Relaxed structures from a DFT study of interstitial H near the interface of pseudomorphic Si0.5Ge0.5 on Si(001)

They can include metastable forms and reference structures, such as a clean host or a free molecule. Learned potentials proposed many of the starting structures, and made any amorphous part.

A periodic cell (Ge60HSi180, charge +1), relaxed in HSE06:
241
Lattice="12.174 0 0 0 12.174 0 0 0 33.1968" pbc="T T T"
Ge 7.905 0.603 0.7
Si 11.587 1.825 0.686
Si 3.041 3.027 0.742
Si 6.669 4.273 0.681
Ge 10.342 5.479 0.678
Ge 1.833 6.677 0.728
Si 5.462 7.974 0.696
Ge 9.114 9.169 0.712
Ge 0.626 10.316 0.711
Si 4.265 11.578 0.736
Ge 0.023 0.027 2.12
Si 3.65 1.213 2.119
Ge 7.245 2.46 2.116
Ge 10.993 3.634 2.109
Si 2.411 4.82 2.12
Ge 6.07 6.118 2.06
Ge 9.784 7.324 2.14
Si 1.227 8.503 2.134
Si 4.891 9.77 2.103
Si 8.476 10.968 2.134
Si 1.863 0.62 3.52
Si 5.44 1.794 3.523
Ge 9.123 3.047 3.529
Si 0.624 4.262 3.527
Ge 4.227 5.479 3.505
Ge 7.896 6.735 3.533
Si 11.637 7.883 3.525
Ge 3.057 9.156 3.515
Si 6.679 10.368 3.515
Ge 10.315 11.561 3.514
Si 6.077 0.002 4.902
Ge 1.222 2.432 4.947
Ge 4.859 3.622 4.947
Si 0.023 6.068 4.891
Si 3.645 7.309 4.904
Si 7.282 8.57 4.899
Ge 10.992 9.704 4.911
Si 2.466 11.011 4.908
Ge 9.721 1.216 4.997
Ge 8.493 4.878 4.97
Si 7.844 0.619 6.329
Ge 10.394 5.48 6.349
Ge 1.843 6.662 6.314
Ge 5.472 7.906 6.291
Ge 9.12 9.092 6.324
Ge 0.645 10.425 6.336
Si 4.265 11.601 6.278
Si 11.574 1.817 6.377
Si 3.035 3.059 6.368
Si 6.683 4.22 6.357
Ge 3.657 1.218 7.745
Si 7.259 2.415 7.716
Si 10.992 3.627 7.725
Si 2.463 4.852 7.748
Ge 1.201 8.526 7.736
Ge 4.85 9.781 7.699
Ge 8.549 10.991 7.722
Si 0.007 0.043 7.786
Ge 6.081 6.053 7.753
Si 9.718 7.28 7.758
Si 5.484 1.867 9.144
Ge 9.129 3.014 9.073
Si 4.245 5.442 9.15
Si 7.921 6.693 9.121
Ge 6.7 10.37 9.147
Si 10.382 11.548 9.138
Si 1.819 0.622 9.159
Ge 0.63 4.238 9.156
Ge 11.525 7.903 9.18
Ge 3.034 9.153 9.177
Ge 9.739 1.181 10.546
Si 4.833 3.64 10.532
Ge 8.517 4.868 10.511
Si 10.914 9.754 10.549
Si 2.401 11 10.531
Ge 6.109 0.064 10.572
Si 1.269 2.415 10.569
Si 0.038 6.076 10.559
Ge 3.661 7.262 10.577
Ge 7.314 8.497 10.56
Ge 6.67 4.216 11.947
Ge 10.373 5.49 11.939
Ge 0.586 10.364 11.93
Ge 4.215 11.603 11.943
Si 7.938 0.617 12.004
Ge 11.606 1.803 11.964
Si 3.055 3.047 11.954
Si 1.824 6.632 11.962
Si 5.493 7.88 11.962
Si 9.125 9.184 11.952
Si 3.648 1.257 13.345
Ge 1.22 8.482 13.33
Ge 4.888 9.725 13.33
Si 7.336 2.419 13.37
Ge 10.962 3.651 13.402
Si 2.438 4.844 13.357
Ge 6.061 6.072 13.403
Ge 9.693 7.34 13.356
Si 8.563 10.979 13.35
Si 12.159 12.15 13.382
Ge 1.83 0.613 14.736
Si 10.358 11.554 14.75
Ge 5.484 1.824 14.765
Si 9.102 3.059 14.768
Si 0.642 4.268 14.751
Si 4.219 5.444 14.784
Si 7.91 6.658 14.781
Ge 11.544 7.944 14.794
Ge 3.066 9.071 14.784
Ge 6.736 10.375 14.759
Ge 9.726 1.214 16.15
Ge 1.223 2.462 16.186
Si 4.864 3.661 16.164
Si 8.517 4.857 16.155
Ge 0.016 6.064 16.181
Si 3.663 7.242 16.183
Ge 7.317 8.489 16.181
Si 10.947 9.784 16.179
Ge 2.446 10.946 16.193
Si 6.084 12.172 16.186
Si 6.692 4.253 17.518
Si 10.325 5.445 17.543
Si 7.889 0.597 17.553
Si 11.555 1.828 17.568
Si 3.083 3.05 17.565
Si 1.86 6.684 17.566
Si 5.458 7.887 17.558
Si 9.159 9.135 17.557
Si 0.583 10.351 17.563
Si 4.291 11.565 17.569
Si 12.171 0.005 18.922
Si 3.664 1.215 18.92
Si 7.296 2.433 18.9
Si 10.945 3.644 18.925
Si 2.451 4.862 18.928
Si 6.079 6.059 18.897
Si 9.753 7.29 18.893
Si 1.236 8.517 18.895
Si 4.869 9.726 18.916
Si 8.518 10.95 18.908
Si 7.917 6.656 20.234
Si 11.597 7.869 20.241
Si 1.829 0.61 20.274
Si 5.483 1.83 20.28
Si 9.119 3.031 20.273
Si 0.612 4.249 20.27
Si 4.27 5.471 20.288
Si 3.042 9.134 20.279
Si 6.7 10.345 20.269
Si 10.335 11.568 20.27
Si 9.745 1.216 21.644
Si 1.222 2.431 21.636
Si 4.87 3.649 21.649
Si 8.52 4.857 21.634
Si 0.017 6.07 21.638
Si 3.654 7.305 21.636
Si 7.257 8.471 21.58
Si 11.023 9.726 21.57
Si 2.432 10.96 21.637
Si 6.074 12.167 21.636
Si 9.237 8.815 22.769
Si 7.881 0.689 22.98
Si 11.572 1.823 22.998
Si 3.04 3.047 23.002
Si 6.688 4.286 23.001
Si 10.365 5.431 22.985
Si 1.834 6.69 23.001
Si 5.471 7.913 23.011
Si 0.615 10.339 23.007
Si 4.25 11.578 23.001
H 8.839 10.053 23.675
Si 0.003 0.003 24.354
Si 3.645 1.227 24.364
Si 7.288 2.483 24.382
Si 10.966 3.633 24.371
Si 2.435 4.87 24.365
Si 6.077 6.095 24.37
Si 9.768 7.222 24.391
Si 1.226 8.516 24.359
Si 4.859 9.752 24.351
Si 8.415 11.269 24.6
Si 1.822 0.617 25.725
Si 5.464 1.841 25.729
Si 9.132 3.058 25.732
Si 0.61 4.271 25.727
Si 4.254 5.482 25.729
Si 7.9 6.697 25.729
Si 11.579 7.922 25.728
Si 3.043 9.136 25.724
Si 6.625 10.355 25.787
Si 10.395 11.614 25.791
Si 6.058 0.035 27.12
Si 9.74 1.261 27.131
Si 1.217 2.447 27.087
Si 4.866 3.662 27.094
Si 8.521 4.878 27.097
Si -0.001 6.095 27.093
Si 3.647 7.31 27.082
Si 7.31 8.522 27.1
Si 10.948 9.736 27.102
Si 2.431 10.965 27.079
Si 5.47 7.911 28.442
Si 0.612 10.359 28.444
Si 7.903 0.62 28.462
Si 11.58 1.851 28.469
Si 3.041 3.055 28.45
Si 6.693 4.263 28.453
Si 10.347 5.489 28.453
Si 1.826 6.709 28.45
Si 9.123 9.141 28.464
Si 4.236 11.577 28.463
Si 0.01 0.011 29.81
Si 3.639 1.232 29.816
Si 7.295 2.441 29.823
Si 10.961 3.67 29.823
Si 2.437 4.883 29.808
Si 6.078 6.088 29.807
Si 9.729 7.309 29.814
Si 1.217 8.538 29.806
Si 4.866 9.74 29.795
Si 8.515 10.971 29.818
Si 1.831 0.613 31.186
Si 5.46 1.836 31.179
Si 9.13 3.046 31.169
Si 0.622 4.267 31.172
Si 4.258 5.486 31.178
Si 7.895 6.702 31.168
Si 11.56 7.927 31.155
Si 3.048 9.14 31.165
Si 6.679 10.355 31.161
Si 10.355 11.582 31.159
Si 9.766 1.229 32.527
Si 1.233 2.443 32.543
Si 4.841 3.655 32.547
Si 8.482 4.862 32.513
Si 0.006 6.102 32.497
Si 3.667 7.325 32.528
Si 7.275 8.53 32.519
Si 10.954 9.754 32.505
Si 2.473 10.963 32.536
Si 6.052 12.171 32.522

A periodic cell (Ge60HSi180, net moment 1 μB), relaxed in HSE06:
241
Lattice="12.174 0 0 0 12.174 0 0 0 33.1968" pbc="T T T"
Ge 7.904 0.607 0.694
Si 11.583 1.832 0.684
Si 3.039 3.033 0.739
Si 6.667 4.279 0.676
Ge 10.341 5.485 0.673
Ge 1.833 6.684 0.726
Si 5.461 7.979 0.691
Ge 9.112 9.175 0.706
Ge 0.625 10.321 0.706
Si 4.264 11.583 0.732
Ge 0.022 0.032 2.115
Si 3.649 1.217 2.115
Ge 7.244 2.464 2.111
Ge 10.99 3.641 2.106
Si 2.409 4.825 2.117
Ge 6.069 6.123 2.056
Ge 9.783 7.33 2.135
Si 1.227 8.509 2.132
Si 4.891 9.775 2.099
Si 8.474 10.973 2.13
Si 1.862 0.623 3.516
Si 5.44 1.798 3.519
Ge 9.121 3.051 3.526
Si 0.623 4.266 3.524
Ge 4.226 5.483 3.502
Ge 7.895 6.739 3.529
Si 11.636 7.887 3.522
Ge 3.057 9.16 3.513
Si 6.678 10.372 3.512
Ge 10.314 11.565 3.51
Si 6.077 0.005 4.899
Ge 1.221 2.435 4.945
Ge 4.859 3.625 4.945
Si 0.022 6.072 4.889
Si 3.645 7.313 4.902
Si 7.282 8.573 4.896
Ge 10.992 9.708 4.908
Si 2.466 11.015 4.906
Ge 9.72 1.219 4.994
Ge 8.492 4.882 4.968
Si 7.844 0.621 6.327
Ge 10.394 5.482 6.347
Ge 1.843 6.664 6.312
Ge 5.472 7.908 6.29
Ge 9.12 9.094 6.322
Ge 0.645 10.427 6.334
Si 4.266 11.604 6.276
Si 11.574 1.819 6.375
Si 3.035 3.061 6.366
Si 6.683 4.222 6.355
Ge 3.657 1.219 7.743
Si 7.26 2.417 7.715
Si 10.993 3.628 7.723
Si 2.464 4.853 7.747
Ge 1.201 8.527 7.734
Ge 4.851 9.783 7.697
Ge 8.55 10.992 7.72
Si 0.007 0.044 7.784
Ge 6.081 6.054 7.752
Si 9.719 7.282 7.757
Si 5.485 1.867 9.143
Ge 9.13 3.014 9.072
Si 4.246 5.442 9.149
Si 7.922 6.694 9.12
Ge 6.701 10.37 9.147
Si 10.383 11.548 9.137
Si 1.82 0.622 9.157
Ge 0.631 4.238 9.155
Ge 11.526 7.903 9.179
Ge 3.035 9.152 9.175
Ge 9.74 1.181 10.546
Si 4.835 3.639 10.532
Ge 8.52 4.868 10.51
Si 10.915 9.754 10.549
Si 2.401 10.999 10.53
Ge 6.11 0.064 10.573
Si 1.27 2.415 10.569
Si 0.039 6.076 10.559
Ge 3.662 7.262 10.577
Ge 7.316 8.497 10.56
Ge 6.673 4.214 11.946
Ge 10.376 5.489 11.941
Ge 0.587 10.362 11.931
Ge 4.215 11.599 11.943
Si 7.94 0.615 12.005
Ge 11.608 1.801 11.965
Si 3.057 3.045 11.953
Si 1.825 6.631 11.963
Si 5.495 7.878 11.963
Si 9.127 9.183 11.954
Si 3.648 1.253 13.343
Ge 1.222 8.48 13.332
Ge 4.89 9.723 13.332
Si 7.338 2.416 13.371
Ge 10.964 3.649 13.403
Si 2.44 4.842 13.356
Ge 6.066 6.069 13.402
Ge 9.695 7.339 13.359
Si 8.565 10.977 13.352
Si 12.161 12.148 13.383
Ge 1.832 0.61 14.738
Ge 5.484 1.817 14.763
Si 9.104 3.055 14.771
Si 0.645 4.265 14.753
Si 4.224 5.439 14.781
Si 7.913 6.655 14.784
Ge 11.547 7.942 14.798
Ge 3.069 9.068 14.786
Ge 6.739 10.371 14.763
Si 10.361 11.551 14.753
Ge 9.728 1.211 16.155
Ge 1.224 2.459 16.19
Si 4.865 3.653 16.161
Si 8.519 4.853 16.156
Ge 0.019 6.06 16.184
Si 3.671 7.236 16.179
Ge 7.321 8.485 16.185
Si 10.95 9.781 16.183
Ge 2.449 10.944 16.196
Si 6.088 12.168 16.19
Si 6.691 4.243 17.513
Si 10.326 5.444 17.547
Si 7.892 0.591 17.56
Si 11.557 1.824 17.573
Si 3.086 3.045 17.567
Si 1.87 6.677 17.561
Si 5.462 7.881 17.56
Si 9.162 9.13 17.562
Si 0.587 10.346 17.566
Si 4.295 11.56 17.573
Si 12.171 -0.001 18.926
Si 3.668 1.212 18.924
Si 7.299 2.429 18.904
Si 10.945 3.642 18.93
Si 2.453 4.858 18.93
Si 6.083 6.046 18.891
Si 9.755 7.287 18.9
Si 1.245 8.506 18.89
Si 4.877 9.721 18.92
Si 8.522 10.945 18.916
Si 7.912 6.654 20.232
Si 11.605 7.871 20.238
Si 1.831 0.606 20.276
Si 5.486 1.828 20.286
Si 9.119 3.028 20.281
Si 0.614 4.249 20.274
Si 4.273 5.47 20.287
Si 3.046 9.131 20.277
Si 6.704 10.338 20.28
Si 10.339 11.561 20.279
Si 9.739 1.208 21.647
Si 1.221 2.427 21.638
Si 8.521 4.861 21.635
Si 0.013 6.071 21.638
Si 3.66 7.305 21.637
Si 7.273 8.459 21.575
Si 11.022 9.707 21.565
Si 2.434 10.955 21.64
Si 6.085 12.167 21.641
Si 4.873 3.652 21.651
Si 9.25 8.786 22.743
Si 7.88 0.694 22.996
Si 11.572 1.809 22.998
Si 3.041 3.048 23.002
Si 6.688 4.298 23.004
Si 10.366 5.427 22.99
Si 1.835 6.691 22.997
Si 5.477 7.927 23.005
Si 0.609 10.337 23.001
Si 4.254 11.58 23
H 8.83 10.046 23.68
Si 3.645 1.229 24.364
Si 7.288 2.489 24.373
Si 10.968 3.623 24.364
Si 2.436 4.872 24.362
Si 6.077 6.111 24.367
Si 9.77 7.218 24.372
Si 1.223 8.517 24.357
Si 4.866 9.758 24.354
Si 12.171 12.166 24.356
Si 8.404 11.301 24.622
Si 1.817 0.62 25.721
Si 5.469 1.843 25.726
Si 9.131 3.057 25.728
Si 0.608 4.271 25.722
Si 4.256 5.489 25.724
Si 7.908 6.708 25.722
Si 11.568 7.925 25.72
Si 3.042 9.143 25.717
Si 6.626 10.378 25.79
Si 10.38 11.628 25.792
Si 6.049 0.036 27.121
Si 9.746 1.266 27.128
Si 1.215 2.451 27.085
Si 4.865 3.666 27.087
Si 8.521 4.883 27.085
Si 12.171 6.1 27.084
Si 3.646 7.317 27.076
Si 7.305 8.533 27.086
Si 10.945 9.746 27.088
Si 2.428 10.971 27.077
Si 3.039 3.061 28.445
Si 6.694 4.268 28.445
Si 10.346 5.495 28.446
Si 1.823 6.716 28.443
Si 5.471 7.92 28.435
Si 0.605 10.367 28.437
Si 7.902 0.626 28.452
Si 11.577 1.866 28.472
Si 9.12 9.148 28.451
Si 4.228 11.591 28.466
Si 0.007 0.02 29.805
Si 3.63 1.241 29.819
Si 7.294 2.445 29.816
Si 10.962 3.683 29.824
Si 2.435 4.891 29.802
Si 6.077 6.095 29.799
Si 9.727 7.318 29.804
Si 1.214 8.546 29.799
Si 4.861 9.748 29.789
Si 8.512 10.978 29.81
Si 11.558 7.934 31.148
Si 1.823 0.622 31.186
Si 5.458 1.842 31.173
Si 9.128 3.054 31.164
Si 0.622 4.279 31.171
Si 4.257 5.493 31.172
Si 7.894 6.708 31.16
Si 3.045 9.146 31.159
Si 6.677 10.361 31.154
Si 10.352 11.588 31.152
Si 6.05 0.002 32.516
Si 9.764 1.235 32.521
Si 1.228 2.452 32.542
Si 4.84 3.661 32.542
Si 8.48 4.869 32.508
Si 0.005 6.112 32.495
Si 3.665 7.331 32.523
Si 7.273 8.536 32.512
Si 10.952 9.761 32.499
Si 2.471 10.97 32.532

A periodic cell (Ge60HSi180, charge -1), relaxed in HSE06:
241
Lattice="12.174 0 0 0 12.174 0 0 0 33.1968" pbc="T T T"
Ge 7.903 0.595 0.688
Si 11.585 1.818 0.674
Si 3.039 3.021 0.732
Si 6.668 4.265 0.67
Ge 10.339 5.472 0.663
Ge 1.83 6.67 0.715
Si 5.46 7.968 0.685
Ge 9.111 9.164 0.698
Ge 0.623 10.309 0.697
Si 4.262 11.572 0.726
Ge 6.069 6.112 2.049
Ge 0.022 0.02 2.11
Si 3.648 1.207 2.111
Ge 7.244 2.452 2.107
Ge 10.992 3.629 2.098
Si 2.408 4.815 2.111
Ge 9.783 7.319 2.127
Si 1.225 8.497 2.123
Si 4.889 9.764 2.095
Si 8.473 10.962 2.125
Si 1.86 0.616 3.513
Si 5.439 1.79 3.516
Ge 9.122 3.043 3.521
Si 0.622 4.258 3.519
Ge 4.225 5.476 3.497
Ge 7.894 6.732 3.524
Si 11.634 7.879 3.517
Ge 3.053 9.152 3.508
Si 6.677 10.364 3.509
Ge 10.313 11.557 3.506
Ge 1.22 2.429 4.943
Ge 4.858 3.619 4.942
Si 0.022 6.065 4.886
Si 3.643 7.306 4.899
Si 7.281 8.566 4.894
Ge 10.991 9.701 4.905
Si 2.465 11.008 4.904
Si 6.076 12.173 4.898
Ge 9.72 1.213 4.992
Ge 8.492 4.875 4.965
Si 7.843 0.618 6.327
Ge 10.392 5.479 6.347
Ge 1.841 6.661 6.312
Ge 5.47 7.905 6.289
Ge 9.118 9.091 6.321
Ge 0.643 10.424 6.334
Si 4.263 11.6 6.275
Si 11.573 1.816 6.376
Si 3.033 3.057 6.365
Si 6.682 4.219 6.354
Ge 3.655 1.217 7.745
Si 7.258 2.415 7.716
Si 10.991 3.626 7.725
Si 2.462 4.851 7.748
Ge 1.2 8.526 7.737
Ge 4.85 9.781 7.698
Ge 8.548 10.991 7.722
Si 0.006 0.043 7.787
Ge 6.08 6.052 7.753
Si 9.717 7.28 7.758
Si 5.483 1.868 9.147
Ge 9.127 3.015 9.076
Si 7.92 6.694 9.123
Si 10.38 11.55 9.141
Si 1.818 0.623 9.162
Ge 0.628 4.239 9.159
Si 4.243 5.443 9.151
Ge 11.524 7.905 9.182
Ge 3.033 9.156 9.179
Ge 6.698 10.372 9.15
Si 4.832 3.642 10.537
Ge 8.516 4.871 10.516
Si 2.401 11.003 10.537
Ge 6.108 0.066 10.578
Ge 9.738 1.183 10.553
Si 1.267 2.417 10.575
Si 0.037 6.078 10.564
Ge 3.661 7.265 10.581
Ge 7.314 8.499 10.565
Si 10.914 9.757 10.555
Ge 10.372 5.495 11.947
Ge 0.585 10.367 11.938
Si 7.937 0.62 12.012
Ge 11.605 1.807 11.973
Si 3.053 3.052 11.96
Ge 6.668 4.221 11.955
Si 1.823 6.638 11.968
Si 5.492 7.884 11.969
Si 9.125 9.188 11.96
Ge 4.214 11.607 11.953
Ge 1.22 8.485 13.343
Ge 4.889 9.729 13.341
Si 3.647 1.264 13.355
Si 7.333 2.423 13.379
Ge 10.96 3.657 13.413
Si 2.438 4.852 13.364
Ge 6.061 6.078 13.412
Ge 9.693 7.346 13.367
Si 8.562 10.983 13.36
Si 12.159 12.154 13.392
Ge 1.83 0.618 14.749
Ge 5.481 1.835 14.78
Si 9.099 3.063 14.781
Si 0.641 4.281 14.76
Si 4.218 5.452 14.795
Si 7.91 6.665 14.794
Ge 11.543 7.951 14.809
Ge 3.067 9.077 14.798
Ge 6.737 10.379 14.773
Si 10.358 11.559 14.762
Si 6.081 0.005 16.197
Ge 9.724 1.219 16.165
Ge 1.224 2.475 16.192
Si 4.869 3.676 16.183
Si 8.515 4.863 16.167
Ge 0.013 6.071 16.201
Si 3.666 7.248 16.2
Ge 7.319 8.494 16.199
Si 10.944 9.79 16.196
Ge 2.448 10.952 16.209
Si 6.694 4.277 17.545
Si 7.884 0.599 17.567
Si 11.56 1.841 17.575
Si 3.082 3.06 17.576
Si 10.317 5.457 17.562
Si 1.859 6.696 17.583
Si 5.461 7.893 17.578
Si 9.158 9.144 17.58
Si 0.584 10.355 17.578
Si 4.295 11.565 17.587
Si -0.001 0.018 18.926
Si 3.663 1.224 18.927
Si 7.296 2.442 18.909
Si 10.941 3.652 18.936
Si 2.45 4.871 18.943
Si 6.105 6.088 18.941
Si 9.738 7.294 18.92
Si 1.227 8.523 18.922
Si 4.887 9.731 18.941
Si 8.503 10.957 18.931
Si 1.834 0.609 20.283
Si 5.482 1.832 20.287
Si 9.115 3.039 20.287
Si 0.607 4.264 20.285
Si 4.274 5.484 20.298
Si 7.912 6.737 20.311
Si 11.574 7.897 20.26
Si 3.048 9.141 20.289
Si 6.715 10.306 20.32
Si 10.34 11.578 20.262
Si 9.732 1.214 21.649
Si 1.215 2.434 21.64
Si 8.513 4.876 21.631
Si 0 6.087 21.649
Si 10.989 9.748 21.576
Si 6.091 12.169 21.629
Si 4.873 3.654 21.654
Si 3.669 7.316 21.651
Si 7.434 8.561 21.742
Si 2.436 10.961 21.654
Si 7.892 0.625 23
Si 11.567 1.817 23.003
Si 3.04 3.043 23.002
Si 6.695 4.277 23.009
Si 10.341 5.45 22.996
Si 1.835 6.697 23
Si 5.517 7.934 22.979
Si 0.592 10.339 22.991
Si 4.269 11.57 22.994
Si 9.395 9.217 23.2
H 10.722 9.661 24.189
Si 4.859 9.734 24.349
Si 3.648 1.215 24.357
Si 7.3 2.449 24.361
Si 10.955 3.639 24.361
Si 2.426 4.867 24.36
Si 6.069 6.102 24.357
Si 9.731 7.234 24.387
Si 1.198 8.517 24.351
Si 8.474 11.005 24.388
Si 12.16 12.16 24.352
Si 1.813 0.609 25.707
Si 5.473 1.827 25.716
Si 9.129 3.037 25.726
Si 0.601 4.265 25.723
Si 4.252 5.477 25.716
Si 7.894 6.673 25.727
Si 11.547 7.913 25.707
Si 3.03 9.125 25.701
Si 6.663 10.354 25.723
Si 10.333 11.556 25.709
Si 6.072 0.002 27.083
Si 9.745 1.21 27.083
Si 1.212 2.436 27.073
Si 4.866 3.651 27.077
Si 8.514 4.858 27.089
Si 0 6.098 27.08
Si 3.641 7.305 27.07
Si 7.3 8.521 27.07
Si 10.942 9.736 27.069
Si 2.425 10.954 27.063
Si 7.906 0.61 28.433
Si 11.563 1.833 28.44
Si 3.039 3.045 28.434
Si 6.691 4.247 28.446
Si 10.348 5.475 28.437
Si 1.824 6.695 28.441
Si 5.471 7.906 28.423
Si 9.122 9.132 28.437
Si 0.598 10.349 28.424
Si 4.243 11.567 28.432
Si 0.008 0.003 29.791
Si 3.64 1.218 29.795
Si 7.291 2.42 29.807
Si 10.957 3.653 29.802
Si 2.439 4.873 29.798
Si 6.075 6.08 29.791
Si 9.724 7.3 29.791
Si 1.214 8.531 29.788
Si 4.861 9.733 29.777
Si 8.511 10.96 29.794
Si 11.556 7.918 31.136
Si 3.044 9.132 31.149
Si 6.677 10.347 31.143
Si 10.351 11.573 31.139
Si 1.829 0.606 31.167
Si 5.457 1.824 31.165
Si 9.127 3.034 31.152
Si 0.618 4.256 31.154
Si 4.259 5.477 31.168
Si 7.894 6.693 31.151
Si 9.764 1.219 32.512
Si 1.232 2.435 32.529
Si 4.841 3.645 32.535
Si 8.479 4.852 32.498
Si 0.004 6.093 32.48
Si 3.665 7.319 32.515
Si 7.272 8.522 32.504
Si 10.951 9.746 32.488
Si 2.471 10.957 32.522
Si 6.048 12.16 32.51
